Relaxed structures from a DFT study of bis(N,N'-diisopropylacetamidinato)nickel adsorbed on bare Cu(111)

They can include metastable forms and reference structures, such as a clean host or a free molecule. Learned potentials proposed many of the starting structures, and made any amorphous part.

A slab (C16Cu108H34N4Ni, net moment 1.3 μB), relaxed in r2SCAN+rVV10 with the first 54 atoms held:
163
Lattice="13.0813 0 0 -6.5407 11.3288 0 0 0 30" pbc="T T F"
Cu 2.907 0 5
Cu 7.267 0 5
Cu 11.628 0 5
Cu 0.727 1.259 5
Cu 5.087 1.259 5
Cu 9.448 1.259 5
Cu -1.454 2.518 5
Cu 2.907 2.518 5
Cu 7.267 2.518 5
Cu 0.727 3.776 5
Cu 5.087 3.776 5
Cu 9.448 3.776 5
Cu -1.454 5.035 5
Cu 2.907 5.035 5
Cu 7.267 5.035 5
Cu -3.634 6.294 5
Cu 0.727 6.294 5
Cu 5.087 6.294 5
Cu -1.454 7.553 5
Cu 2.907 7.553 5
Cu 7.267 7.553 5
Cu -3.634 8.811 5
Cu 0.727 8.811 5
Cu 5.087 8.811 5
Cu -5.814 10.07 5
Cu -1.454 10.07 5
Cu 2.907 10.07 5
Cu 1.454 0 7.056
Cu 5.814 0 7.056
Cu 10.174 0 7.056
Cu -0.727 1.259 7.056
Cu 3.634 1.259 7.056
Cu 7.994 1.259 7.056
Cu 1.454 2.518 7.056
Cu 5.814 2.518 7.056
Cu 10.174 2.518 7.056
Cu -0.727 3.776 7.056
Cu 3.634 3.776 7.056
Cu 7.994 3.776 7.056
Cu -2.907 5.035 7.056
Cu 1.454 5.035 7.056
Cu 5.814 5.035 7.056
Cu -0.727 6.294 7.056
Cu 3.634 6.294 7.056
Cu 7.994 6.294 7.056
Cu -2.907 7.553 7.056
Cu 1.454 7.553 7.056
Cu 5.814 7.553 7.056
Cu -5.087 8.811 7.056
Cu -0.727 8.811 7.056
Cu 3.634 8.811 7.056
Cu -2.907 10.07 7.056
Cu 1.454 10.07 7.056
Cu 5.814 10.07 7.056
Cu 2.172 1.242 9.09
Cu 10.908 1.234 9.133
Cu -0.011 2.504 9.105
Cu 4.354 2.501 9.089
Cu 8.698 2.503 9.116
Cu 6.552 3.735 9.144
Cu 2.176 3.76 9.091
Cu 10.895 3.754 9.09
Cu -0.004 5.019 9.086
Cu 4.358 5.015 9.088
Cu 8.714 5.026 9.087
Cu -2.189 6.285 9.085
Cu 2.173 6.271 9.086
Cu 6.532 6.28 9.088
Cu -0.009 7.536 9.088
Cu 4.353 7.546 9.086
Cu 8.714 7.548 9.088
Cu -2.192 8.802 9.093
Cu 2.174 8.8 9.088
Cu 6.533 8.802 9.092
Cu -4.373 10.063 9.093
Cu -0.01 10.063 9.1
Cu 4.364 10.086 9.143
Cu -2.185 11.316 9.09
Cu 2.166 11.318 9.084
Cu 6.5 11.317 9.149
Cu 6.552 1.265 9.155
Cu 5.058 1.234 11.118
Cu 9.437 1.23 11.08
Cu 0.731 1.25 11.116
Cu 2.896 2.5 11.134
Cu 5.069 3.749 11.118
Cu 0.726 3.765 11.13
Cu 9.447 3.784 11.093
Cu -1.451 5.04 11.099
Cu 2.898 5.011 11.138
Cu 7.264 5.037 11.113
Cu 0.718 6.269 11.129
Cu 5.074 6.264 11.108
Cu 9.433 6.294 11.115
Cu -1.468 7.544 11.126
Cu 2.889 7.516 11.1
Cu 7.263 7.536 11.126
Cu -3.646 8.799 11.142
Cu 0.703 8.771 11.116
Cu 5.083 8.778 11.107
Cu -1.475 10.049 11.135
Cu 2.871 10.044 11.104
Cu 7.264 10.05 11.131
Cu -3.646 11.308 11.135
Cu 11.619 2.528 11.152
Cu 0.71 11.276 11.151
Cu 7.289 2.495 11.406
Cu 5.058 11.312 11.445
H -2.49 4.893 13.179
H 5.295 8.712 13.167
H 6.031 4.442 13.331
H 1.431 8.877 13.337
N 7.74 2.253 13.449
N 11.288 0.214 13.54
Ni 9.473 1.172 13.476
H 3.592 9.149 13.464
H 0.841 0.487 13.673
H 5.09 2.19 13.67
H 8.538 4.107 13.725
C 11.983 1.353 13.934
H -0.263 3.848 13.865
C 4.579 9.08 13.92
C 6.971 1.223 13.977
N 11.266 2.437 13.977
N 7.615 0.099 14.095
H 0.874 2.2 14.117
H -0.598 10.157 14.11
H 4.951 0.523 14.244
C 7.784 3.512 14.247
C -2.079 4.896 14.196
C 0.36 1.254 14.286
C 5.529 1.443 14.333
C 6.519 4.367 14.31
H -1.502 5.816 14.309
C -1.189 3.692 14.439
C 1.138 8.972 14.39
C 5.031 10.413 14.469
H 6.796 5.383 14.607
H 0.515 8.109 14.634
C 0.366 10.252 14.632
H 6.115 10.345 14.617
H 4.542 8.318 14.703
H 10.167 4.925 14.897
H 5.788 3.997 15.029
H 2.04 8.93 15.001
H 0.497 0.976 15.335
H 5.432 1.805 15.36
H 9.226 2.675 15.644
C 8.277 3.217 15.663
H 3.295 10.789 15.7
C 4.378 10.705 15.821
C -0.859 3.634 15.933
C 0.12 10.407 16.134
H 11.279 0.318 16.242
H 7.549 2.61 16.21
H -0.138 2.858 16.182
H 8.419 4.144 16.223
H -0.444 4.593 16.251
H -0.505 11.265 16.372
H -1.771 3.455 16.506
H -0.369 9.512 16.524
H 4.588 9.908 16.538
H 1.074 10.525 16.654

A slab (C16Cu108H34N4Ni, net moment 1.1 μB), relaxed in r2SCAN+rVV10 with the first 54 atoms held:
163
Lattice="13.0813 0 0 -6.5407 11.3288 0 0 0 30" pbc="T T F"
Cu 2.907 0 5
Cu 7.267 0 5
Cu 11.628 0 5
Cu 0.727 1.259 5
Cu 5.087 1.259 5
Cu 9.448 1.259 5
Cu -1.454 2.518 5
Cu 2.907 2.518 5
Cu 7.267 2.518 5
Cu 0.727 3.776 5
Cu 5.087 3.776 5
Cu 9.448 3.776 5
Cu -1.454 5.035 5
Cu 2.907 5.035 5
Cu 7.267 5.035 5
Cu -3.634 6.294 5
Cu 0.727 6.294 5
Cu 5.087 6.294 5
Cu -1.454 7.553 5
Cu 2.907 7.553 5
Cu 7.267 7.553 5
Cu -3.634 8.811 5
Cu 0.727 8.811 5
Cu 5.087 8.811 5
Cu -5.814 10.07 5
Cu -1.454 10.07 5
Cu 2.907 10.07 5
Cu 1.454 0 7.056
Cu 5.814 0 7.056
Cu 10.174 0 7.056
Cu -0.727 1.259 7.056
Cu 3.634 1.259 7.056
Cu 7.994 1.259 7.056
Cu 1.454 2.518 7.056
Cu 5.814 2.518 7.056
Cu 10.174 2.518 7.056
Cu -0.727 3.776 7.056
Cu 3.634 3.776 7.056
Cu 7.994 3.776 7.056
Cu -2.907 5.035 7.056
Cu 1.454 5.035 7.056
Cu 5.814 5.035 7.056
Cu -0.727 6.294 7.056
Cu 3.634 6.294 7.056
Cu 7.994 6.294 7.056
Cu -2.907 7.553 7.056
Cu 1.454 7.553 7.056
Cu 5.814 7.553 7.056
Cu -5.087 8.811 7.056
Cu -0.727 8.811 7.056
Cu 3.634 8.811 7.056
Cu -2.907 10.07 7.056
Cu 1.454 10.07 7.056
Cu 5.814 10.07 7.056
Cu 2.167 1.244 9.086
Cu 6.535 1.236 9.086
Cu 10.909 1.28 9.147
Cu -0.031 2.512 9.146
Cu 4.357 2.501 9.085
Cu 8.717 2.502 9.089
Cu 10.913 3.749 9.146
Cu 2.161 3.763 9.101
Cu 6.539 3.762 9.082
Cu 0.006 5.045 9.15
Cu 4.35 5.024 9.087
Cu 8.717 5.018 9.085
Cu -2.18 6.27 9.1
Cu 2.145 6.28 9.147
Cu 6.536 6.284 9.079
Cu 0.008 7.513 9.148
Cu 4.345 7.54 9.087
Cu 8.711 7.545 9.085
Cu -2.183 8.795 9.087
Cu 2.168 8.802 9.088
Cu 6.526 8.802 9.089
Cu -4.37 10.056 9.084
Cu -0.007 10.05 9.093
Cu 4.349 10.064 9.089
Cu -2.189 11.314 9.09
Cu 2.176 11.315 9.089
Cu 6.529 11.321 9.093
Cu 0.735 1.223 11.122
Cu 5.081 1.226 11.124
Cu 9.42 1.222 11.115
Cu 2.91 2.481 11.095
Cu 7.238 2.483 11.11
Cu 5.096 3.744 11.106
Cu 0.727 3.753 11.149
Cu 9.402 3.763 11.104
Cu 2.923 5.003 11.105
Cu 7.238 5.026 11.111
Cu 5.091 6.29 11.101
Cu 9.421 6.28 11.096
Cu -1.483 7.55 11.113
Cu 7.247 7.54 11.12
Cu 2.902 7.564 11.114
Cu -3.651 8.803 11.113
Cu 0.72 8.803 11.131
Cu 5.075 8.796 11.134
Cu 7.257 10.045 11.121
Cu -1.463 10.051 11.129
Cu 2.894 10.055 11.138
Cu -3.639 11.293 11.123
Cu 0.713 11.304 11.139
Cu 5.075 11.299 11.112
Cu -1.477 5.034 11.157
Cu 11.597 2.513 11.435
Cu 0.722 6.275 11.468
H 8.988 3.191 13.02
H 3.383 5.784 12.966
H 3.425 2.176 13.335
Ni -0.418 4.366 13.366
H -3.43 8.061 13.386
H 11.418 0.029 13.519
N -1.34 2.643 13.517
H 2.603 4.246 13.495
N 0.614 6.034 13.522
H 9.871 4.53 13.816
C 2.947 5.231 13.816
H 8.915 6.499 13.765
H 1.855 0.288 13.922
C -0.376 1.705 13.924
H 0.901 8.59 13.865
C 9.461 3.53 13.957
H 6.508 10.905 14.03
N 0.834 2.131 14.056
C -0.361 6.87 14.093
H -0.798 8.976 14.108
C 12.243 0.293 14.188
C -3.72 7.395 14.206
H 10.115 1.546 14.321
N -1.491 6.306 14.342
C 3.255 1.832 14.363
C 10.534 2.559 14.39
C 1.809 6.015 14.418
C 0.003 8.298 14.41
C 1.88 1.211 14.525
H 3.762 5.093 14.529
H 4.031 1.096 14.584
H 2.148 7.048 14.564
H 8.653 3.575 14.692
H -4.492 7.903 14.791
H 3.379 2.685 15.033
C -2.52 7.058 15.075
H 11.879 0.174 15.212
H -2.096 8.004 15.429
H 0.18 8.44 15.48
H 1.137 4.372 15.652
C 10.938 2.838 15.841
C 1.442 5.416 15.78
H -1.697 3.832 15.91
C 1.679 0.861 16.002
H 9.611 5.36 16.037
H 0.753 0.32 16.187
H 11.671 2.12 16.21
H 0.622 5.955 16.258
C -2.944 6.273 16.312
H 2.509 0.244 16.354
H 2.305 5.445 16.449
H 10.067 2.803 16.499
H 1.664 1.78 16.594
H -2.081 6.002 16.923
H -3.616 6.885 16.918

A slab (C16Cu108H34N4Ni), relaxed in r2SCAN+rVV10 with the first 54 atoms held:
163
Lattice="13.0813 0 0 -6.5407 11.3288 0 0 0 30" pbc="T T F"
Cu 2.907 0 5
Cu 7.267 0 5
Cu 11.628 0 5
Cu 0.727 1.259 5
Cu 5.087 1.259 5
Cu 9.448 1.259 5
Cu -1.454 2.518 5
Cu 2.907 2.518 5
Cu 7.267 2.518 5
Cu 0.727 3.776 5
Cu 5.087 3.776 5
Cu 9.448 3.776 5
Cu -1.454 5.035 5
Cu 2.907 5.035 5
Cu 7.267 5.035 5
Cu -3.634 6.294 5
Cu 0.727 6.294 5
Cu 5.087 6.294 5
Cu -1.454 7.553 5
Cu 2.907 7.553 5
Cu 7.267 7.553 5
Cu -3.634 8.811 5
Cu 0.727 8.811 5
Cu 5.087 8.811 5
Cu -5.814 10.07 5
Cu -1.454 10.07 5
Cu 2.907 10.07 5
Cu 1.454 0 7.056
Cu 5.814 0 7.056
Cu 10.174 0 7.056
Cu -0.727 1.259 7.056
Cu 3.634 1.259 7.056
Cu 7.994 1.259 7.056
Cu 1.454 2.518 7.056
Cu 5.814 2.518 7.056
Cu 10.174 2.518 7.056
Cu -0.727 3.776 7.056
Cu 3.634 3.776 7.056
Cu 7.994 3.776 7.056
Cu -2.907 5.035 7.056
Cu 1.454 5.035 7.056
Cu 5.814 5.035 7.056
Cu -0.727 6.294 7.056
Cu 3.634 6.294 7.056
Cu 7.994 6.294 7.056
Cu -2.907 7.553 7.056
Cu 1.454 7.553 7.056
Cu 5.814 7.553 7.056
Cu -5.087 8.811 7.056
Cu -0.727 8.811 7.056
Cu 3.634 8.811 7.056
Cu -2.907 10.07 7.056
Cu 1.454 10.07 7.056
Cu 5.814 10.07 7.056
Cu 2.176 1.245 9.093
Cu 6.532 1.247 9.096
Cu 10.901 1.252 9.11
Cu -0.012 2.508 9.118
Cu 4.353 2.506 9.097
Cu 8.716 2.512 9.108
Cu 2.165 3.762 9.11
Cu 6.533 3.766 9.095
Cu 10.894 3.76 9.135
Cu -0.014 5.013 9.121
Cu 4.354 5.023 9.096
Cu 8.716 5.017 9.106
Cu -2.183 6.27 9.109
Cu 2.174 6.28 9.095
Cu 6.535 6.283 9.096
Cu -0.01 7.539 9.092
Cu 4.358 7.54 9.094
Cu 8.714 7.541 9.094
Cu -2.191 8.801 9.092
Cu 2.171 8.794 9.086
Cu 6.533 8.798 9.097
Cu -4.367 10.058 9.096
Cu -0.013 10.058 9.089
Cu 4.354 10.055 9.092
Cu -2.188 11.317 9.097
Cu 2.172 11.316 9.092
Cu 6.538 11.313 9.088
Cu 0.724 1.228 11.118
Cu 5.073 1.237 11.141
Cu 9.433 1.237 11.109
Cu 2.901 2.489 11.13
Cu 7.248 2.498 11.128
Cu 5.075 3.756 11.131
Cu 2.903 5.017 11.128
Cu 7.25 5.021 11.13
Cu 0.721 6.279 11.109
Cu 5.079 6.276 11.14
Cu 9.429 6.282 11.12
Cu -1.477 7.547 11.117
Cu 2.906 7.538 11.124
Cu 7.254 7.535 11.138
Cu -3.649 8.796 11.137
Cu 0.717 8.806 11.113
Cu 5.08 8.789 11.143
Cu 2.897 10.039 11.114
Cu 7.261 10.043 11.137
Cu -1.468 10.053 11.141
Cu -3.641 11.305 11.138
Cu 0.705 11.306 11.125
Cu 5.092 11.294 11.114
Cu 11.62 2.499 11.2
Cu 0.718 3.748 11.186
Cu 9.431 3.764 11.187
Cu -1.467 5.015 11.2
H 9.573 1.321 13.262
H 0.611 6.153 13.258
H -1.528 7.582 13.568
H 5.17 11.221 13.568
H 3.095 3.655 13.703
H 7.086 3.817 13.713
H 0.789 7.866 13.706
H 2.852 10.936 13.709
H 2.026 1.135 14.031
H 7.829 2.245 13.97
H 2.355 5.228 13.962
H 8.157 6.338 14.032
C 0.423 6.894 14.046
H -3.618 7.525 14.007
H -5.821 11.276 14.007
C 9.76 0.579 14.05
N 11.873 1.821 14.317
N -1.689 5.651 14.309
C 11.239 0.505 14.362
C 0.1 1.954 14.433
N 0.437 3.251 14.425
Ni -1.449 3.736 14.388
N 9.747 4.222 14.429
C -2.998 5.519 14.432
C -1.056 6.967 14.359
C 1.096 0.835 14.517
C 7.486 3.144 14.478
C 2.699 4.329 14.469
C 9.088 6.637 14.518
H 9.176 0.872 14.922
H 1.01 6.602 14.916
H 6.662 2.868 15.143
H 3.525 4.604 15.131
C 1.596 3.626 15.252
C 8.59 3.848 15.258
H 1.321 0.564 15.551
H 2.047 2.7 15.625
H 8.139 4.774 15.632
H 8.864 6.909 15.552
C -1.239 7.682 15.701
H -0.699 8.631 15.681
H 4.345 10.165 15.679
C 4.883 11.116 15.701
H -2.281 7.894 15.929
H 5.926 10.905 15.929
H 9.687 2.239 16.224
H 0.503 5.237 16.22
H 11.011 0.393 16.511
C 9.072 3.094 16.497
C 1.116 4.38 16.491
H -0.827 7.072 16.508
H 8.229 2.745 17.097
H 0.5 3.724 17.11
H 9.689 3.751 17.115
H 1.962 4.726 17.09

A slab (C16Cu108H34N4Ni, net moment 1 μB), relaxed in rev-vdW-DF2 with the first 54 atoms held:
163
Lattice="13.2553 0 0 -6.6277 11.4794 0 0 0 30.399" pbc="T T F"
Cu 2.946 0 5.066
Cu 7.364 0 5.066
Cu 11.783 0 5.066
Cu 0.737 1.276 5.066
Cu 5.155 1.276 5.066
Cu 9.574 1.276 5.066
Cu -1.473 2.551 5.066
Cu 2.946 2.551 5.066
Cu 7.364 2.551 5.066
Cu 0.737 3.826 5.066
Cu 5.155 3.826 5.066
Cu 9.574 3.826 5.066
Cu -1.473 5.102 5.066
Cu 2.946 5.102 5.066
Cu 7.364 5.102 5.066
Cu -3.682 6.378 5.066
Cu 0.737 6.378 5.066
Cu 5.155 6.378 5.066
Cu -1.473 7.654 5.066
Cu 2.946 7.654 5.066
Cu 7.364 7.654 5.066
Cu -3.682 8.928 5.066
Cu 0.737 8.928 5.066
Cu 5.155 8.928 5.066
Cu -5.891 10.204 5.066
Cu -1.473 10.204 5.066
Cu 2.946 10.204 5.066
Cu 1.473 0 7.15
Cu 5.891 0 7.15
Cu 10.309 0 7.15
Cu -0.737 1.276 7.15
Cu 3.682 1.276 7.15
Cu 8.1 1.276 7.15
Cu 1.473 2.551 7.15
Cu 5.891 2.551 7.15
Cu 10.309 2.551 7.15
Cu -0.737 3.826 7.15
Cu 3.682 3.826 7.15
Cu 8.1 3.826 7.15
Cu -2.946 5.102 7.15
Cu 1.473 5.102 7.15
Cu 5.891 5.102 7.15
Cu -0.737 6.378 7.15
Cu 3.682 6.378 7.15
Cu 8.1 6.378 7.15
Cu -2.946 7.654 7.15
Cu 1.473 7.654 7.15
Cu 5.891 7.654 7.15
Cu -5.155 8.928 7.15
Cu -0.737 8.928 7.15
Cu 3.682 8.928 7.15
Cu -2.946 10.204 7.15
Cu 1.473 10.204 7.15
Cu 5.891 10.204 7.15
Cu 2.197 1.254 9.21
Cu -0.014 2.532 9.22
Cu 4.409 2.529 9.208
Cu 8.81 2.53 9.244
Cu 2.202 3.805 9.212
Cu 11.036 3.8 9.206
Cu -0.005 5.081 9.205
Cu 4.414 5.076 9.208
Cu 8.827 5.086 9.206
Cu 2.2 6.35 9.206
Cu -2.222 6.364 9.204
Cu 6.617 6.358 9.207
Cu -0.012 7.631 9.207
Cu 4.408 7.64 9.202
Cu 8.827 7.643 9.209
Cu -2.224 8.915 9.213
Cu 2.201 8.913 9.206
Cu 6.619 8.915 9.21
Cu -4.435 10.193 9.215
Cu -0.013 10.193 9.217
Cu -2.218 11.462 9.209
Cu 2.194 11.467 9.208
Cu 11.046 1.245 9.257
Cu 6.638 1.278 9.276
Cu 6.638 3.778 9.263
Cu 4.417 10.218 9.263
Cu 6.581 11.463 9.269
Cu 9.559 1.242 11.245
Cu 9.572 3.826 11.246
Cu -1.475 5.097 11.244
Cu 2.923 7.61 11.248
Cu 5.147 8.89 11.243
Cu 5.124 1.242 11.262
Cu 0.728 1.257 11.263
Cu 2.93 2.524 11.285
Cu 11.77 2.554 11.289
Cu 0.729 3.804 11.283
Cu 5.138 3.788 11.266
Cu 2.933 5.069 11.289
Cu 7.358 5.091 11.258
Cu 0.723 6.344 11.28
Cu 5.138 6.34 11.258
Cu 9.554 6.367 11.267
Cu -1.493 7.635 11.277
Cu 7.352 7.629 11.278
Cu -3.702 8.908 11.293
Cu 0.708 8.88 11.262
Cu -1.499 10.176 11.286
Cu 2.901 10.169 11.255
Cu 7.347 10.18 11.285
Cu 0.716 11.417 11.297
Cu -3.702 11.451 11.286
Cu 7.386 2.512 11.593
Cu 5.109 11.457 11.636
H -2.51 4.94 13.407
H 5.198 8.854 13.358
H 6.205 4.505 13.498
N 7.838 2.248 13.648
H 1.303 8.999 13.575
N 11.347 0.229 13.734
Ni 9.552 1.18 13.657
H 3.496 9.327 13.663
H 0.742 0.451 13.887
H 5.172 2.251 13.862
H 8.698 4.083 13.941
H -0.325 3.835 14.145
C 4.491 9.238 14.121
C 7.038 1.234 14.189
C 12.065 1.358 14.151
N 11.349 2.445 14.224
N 7.67 0.104 14.337
H 0.804 2.179 14.309
H 4.991 0.571 14.416
C -2.131 4.925 14.444
H -0.667 10.353 14.397
C 0.272 1.237 14.497
C 5.591 1.485 14.527
C 7.912 3.509 14.455
C 6.668 4.405 14.495
H -1.529 5.835 14.584
C 1.045 9.113 14.643
C -1.273 3.694 14.705
C 4.971 10.567 14.669
H 6.971 5.415 14.814
H 6.063 10.476 14.812
H 0.395 8.267 14.914
H 4.442 8.473 14.911
C 0.319 10.423 14.899
H 10.264 4.975 15.126
H 5.902 4.048 15.197
H 1.969 9.042 15.234
H 0.414 0.974 15.558
H 5.482 1.836 15.565
H 9.3 2.615 15.887
C 8.369 3.201 15.885
H 3.244 10.979 15.925
C 4.334 10.871 16.032
C -0.965 3.621 16.208
H 7.602 2.629 16.431
H 8.542 4.135 16.443
C 0.105 10.599 16.409
H 11.35 0.329 16.46
H -0.262 2.82 16.464
H -0.526 4.574 16.541
H 6.136 0.008 16.65
H 4.541 10.059 16.747
H -1.894 3.459 16.775
H -0.413 9.719 16.819
H 1.077 10.69 16.918

A slab (C16Cu108H34N4Ni, net moment 1.1 μB), relaxed in vdW-DF2 with the first 54 atoms held:
163
Lattice="13.7917 0 0 -6.8958 11.9439 0 0 0 31.629" pbc="T T F"
Cu 3.065 0 5.271
Cu 7.662 0 5.271
Cu 12.259 0 5.271
Cu 0.766 1.327 5.271
Cu 5.363 1.327 5.271
Cu 9.961 1.327 5.271
Cu -1.533 2.655 5.271
Cu 3.065 2.655 5.271
Cu 7.662 2.655 5.271
Cu 0.767 3.981 5.271
Cu 5.363 3.981 5.271
Cu 9.961 3.981 5.271
Cu -1.533 5.308 5.271
Cu 3.065 5.308 5.271
Cu 7.662 5.308 5.271
Cu -3.831 6.636 5.271
Cu 0.766 6.636 5.271
Cu 5.363 6.636 5.271
Cu -1.533 7.963 5.271
Cu 3.065 7.963 5.271
Cu 7.662 7.963 5.271
Cu -3.831 9.289 5.271
Cu 0.767 9.289 5.271
Cu 5.363 9.289 5.271
Cu -6.13 10.617 5.271
Cu -1.533 10.617 5.271
Cu 3.065 10.617 5.271
Cu 1.533 0 7.439
Cu 6.13 0 7.439
Cu 10.726 0 7.439
Cu -0.766 1.327 7.439
Cu 3.831 1.327 7.439
Cu 8.428 1.327 7.439
Cu 1.533 2.655 7.439
Cu 6.13 2.655 7.439
Cu 10.726 2.655 7.439
Cu -0.766 3.981 7.439
Cu 3.831 3.981 7.439
Cu 8.428 3.981 7.439
Cu -3.065 5.308 7.439
Cu 1.533 5.308 7.439
Cu 6.13 5.308 7.439
Cu -0.767 6.636 7.439
Cu 3.831 6.636 7.439
Cu 8.428 6.636 7.439
Cu -3.065 7.963 7.439
Cu 1.533 7.963 7.439
Cu 6.13 7.963 7.439
Cu -5.363 9.289 7.439
Cu -0.767 9.289 7.439
Cu 3.831 9.289 7.439
Cu -3.065 10.617 7.439
Cu 1.533 10.617 7.439
Cu 6.13 10.617 7.439
Cu 2.281 1.296 9.582
Cu 6.903 1.327 9.647
Cu 11.477 1.28 9.643
Cu -0.016 2.62 9.583
Cu 4.588 2.622 9.58
Cu 9.162 2.611 9.643
Cu 2.29 3.948 9.583
Cu 6.908 3.917 9.634
Cu 11.477 3.943 9.567
Cu -0.006 5.276 9.574
Cu 4.594 5.271 9.58
Cu 9.179 5.281 9.57
Cu -2.317 6.614 9.573
Cu 2.287 6.596 9.576
Cu 6.882 6.607 9.576
Cu -0.017 7.93 9.577
Cu 4.584 7.94 9.57
Cu 9.178 7.945 9.579
Cu -2.32 9.268 9.585
Cu 2.286 9.263 9.569
Cu 6.885 9.273 9.578
Cu -4.621 10.6 9.589
Cu -0.018 10.596 9.578
Cu 4.596 10.626 9.627
Cu -2.312 11.919 9.58
Cu 2.286 11.933 9.588
Cu 6.839 11.92 9.638
Cu 0.745 1.29 11.724
Cu 5.338 1.283 11.727
Cu 12.251 2.643 11.717
Cu 0.759 3.941 11.743
Cu 5.356 3.922 11.725
Cu 9.957 3.976 11.691
Cu -1.537 5.293 11.691
Cu 3.053 5.258 11.75
Cu 7.652 5.279 11.708
Cu 0.751 6.588 11.743
Cu 5.343 6.587 11.721
Cu 9.932 6.616 11.726
Cu -1.56 7.932 11.741
Cu 3.041 7.903 11.706
Cu 7.64 7.93 11.741
Cu 0.733 9.227 11.715
Cu 5.354 9.247 11.689
Cu -1.566 10.578 11.746
Cu 3.021 10.562 11.686
Cu 0.734 11.869 11.728
Cu 9.953 1.27 11.777
Cu 3.048 2.61 11.75
Cu -3.862 9.26 11.754
Cu 7.624 10.59 11.753
Cu -3.857 11.905 11.752
Cu 7.701 2.605 12.213
Cu 5.314 11.907 12.28
H -2.357 4.994 14.048
H 5.129 9.342 14.018
H 6.657 4.704 14.167
H 1.106 9.557 14.235
Ni 9.941 1.243 14.336
N 8.192 2.345 14.369
H 3.489 9.881 14.408
N 11.767 0.26 14.474
H 5.52 2.474 14.618
H 9.124 4.164 14.62
H 0.638 0.349 14.657
C 4.487 9.724 14.817
C 7.348 1.36 14.925
C 12.535 1.367 14.898
H -0.255 3.833 14.895
H 0.794 2.071 15.016
N 11.889 2.496 14.96
N 7.904 0.19 15.066
C 8.321 3.646 15.145
C -2.044 4.991 15.094
H 5.256 0.817 15.16
C 0.219 1.171 15.237
C 7.107 4.607 15.156
H -0.768 10.977 15.174
C 5.899 1.691 15.27
H -1.445 5.89 15.264
C 0.9 9.647 15.304
C -1.215 3.741 15.424
C 5.06 11.017 15.401
H 7.454 5.601 15.457
H 6.134 10.856 15.542
H 0.237 8.825 15.586
H 4.427 8.947 15.584
C 0.231 10.99 15.63
H 10.854 5.053 15.718
H 1.839 9.532 15.848
H 6.332 4.301 15.86
H 0.354 0.941 16.297
H 5.814 2.037 16.305
H 9.683 2.766 16.625
C 8.78 3.378 16.6
H 3.359 11.464 16.7
C 4.439 11.32 16.788
C -0.946 3.696 16.949
H 8.99 4.323 17.108
H 11.759 0.282 17.23
H -0.278 2.884 17.233
H 8 2.864 17.17
C 0.082 11.14 17.163
H -0.488 4.635 17.271
H 6.434 0.101 17.438
H -1.887 3.571 17.491
H 4.625 10.49 17.475
H -0.456 10.282 17.574
H 1.069 11.181 17.632
